Relaxed point defects in LiAs3O8 (C2/m)

Each is one defect in a periodic cell, named by the atoms that it adds and removes. Nearby atoms may have rearranged, and its site needn't be the most stable one. Unless it was free, the lattice is the bulk crystal's, which may come from another functional.

One interstitial H atom (As24HLi8O64, charge +1), loosely relaxed in r2SCAN+rVV10:
97
Lattice="8.7712 5.6548 0.2238 -8.7712 5.6548 -0.2238 0.4232 5.6548 8.8111" pbc="T T T"
Li 0.005 5.654 0.001
O -5.261 4.331 0.743
O -5.259 6.978 0.743
O -0.781 1.482 0.872
O -0.793 4.167 0.876
O -0.794 7.141 0.876
O -0.781 9.826 0.872
O 3.592 4.317 0.997
O 3.592 6.992 0.998
O -2.962 5.654 1.176
O 1.453 2.836 1.313
O 1.453 8.472 1.313
O 5.844 5.654 1.408
O -2.937 8.481 1.409
O 1.446 5.654 1.533
O 5.835 8.482 1.633
O 1.323 11.31 1.562
H 0.41 11.31 2.015
As -2.083 4.24 2.141
As -6.437 7.12 2.076
As -2.083 7.069 2.141
As -2.085 9.887 2.137
As 2.303 4.257 2.266
As 2.303 7.051 2.266
As 2.334 9.843 2.3
As 6.687 7.076 2.361
O -5.594 8.51 2.788
O -1.15 11.309 2.822
O -1.241 5.654 2.871
O 3.177 8.454 3.011
O -1.221 8.48 3.11
O 3.167 5.654 3.233
O 3.131 11.309 3.188
O 7.55 8.483 3.334
O -3.383 6.994 3.403
O -3.332 9.98 3.428
O 1.016 4.167 3.535
O 1.016 7.141 3.535
O 1.021 9.827 3.53
O 1.021 12.791 3.53
O 5.388 9.969 3.626
O 5.439 6.983 3.652
As -4.142 5.654 4.314
Li -4.142 8.485 4.309
As -4.161 11.309 4.301
As 0.208 2.836 4.416
Li 0.212 5.654 4.409
As 0.208 8.472 4.416
Li 4.629 8.478 4.533
Li 0.269 11.309 4.521
O -4.977 6.993 5.155
O -4.962 9.967 5.166
O -0.593 4.172 5.289
O -0.594 7.137 5.288
O -0.585 9.818 5.287
O -0.586 12.8 5.286
O 3.81 6.996 5.391
O 3.794 9.971 5.378
O -7.116 8.481 5.466
O -2.738 5.654 5.579
O -2.731 11.309 5.596
O 1.656 8.482 5.69
O -2.727 8.488 5.825
O 1.665 5.654 5.934
O 1.667 11.309 5.939
O 6.044 8.476 6.049
As -6.252 9.893 6.433
As -1.884 7.074 6.553
As -1.876 9.9 6.56
As -1.877 12.718 6.56
As 2.52 7.069 6.657
As 2.517 9.893 6.662
As 2.517 12.725 6.663
As 6.887 9.889 6.777
O -5.402 8.48 7.163
O -1.045 5.654 7.271
O -1.025 11.309 7.292
O 3.368 8.484 7.387
O -5.397 11.309 7.399
O -1.022 8.483 7.523
O -1.022 14.135 7.522
O 3.373 11.309 7.628
O -3.171 9.963 7.833
O -3.171 12.655 7.833
O 1.233 7.146 7.932
O 1.23 9.825 7.934
O 1.23 12.793 7.934
O 1.234 15.471 7.932
O 5.604 9.967 8.045
O 5.604 12.651 8.045
Li 0.3 5.654 8.604
As -3.964 11.309 8.69
As 0.431 8.488 8.803
As 0.431 14.13 8.803
Li 4.79 8.483 8.922
As 4.803 11.309 8.919
Li 4.79 14.135 8.922
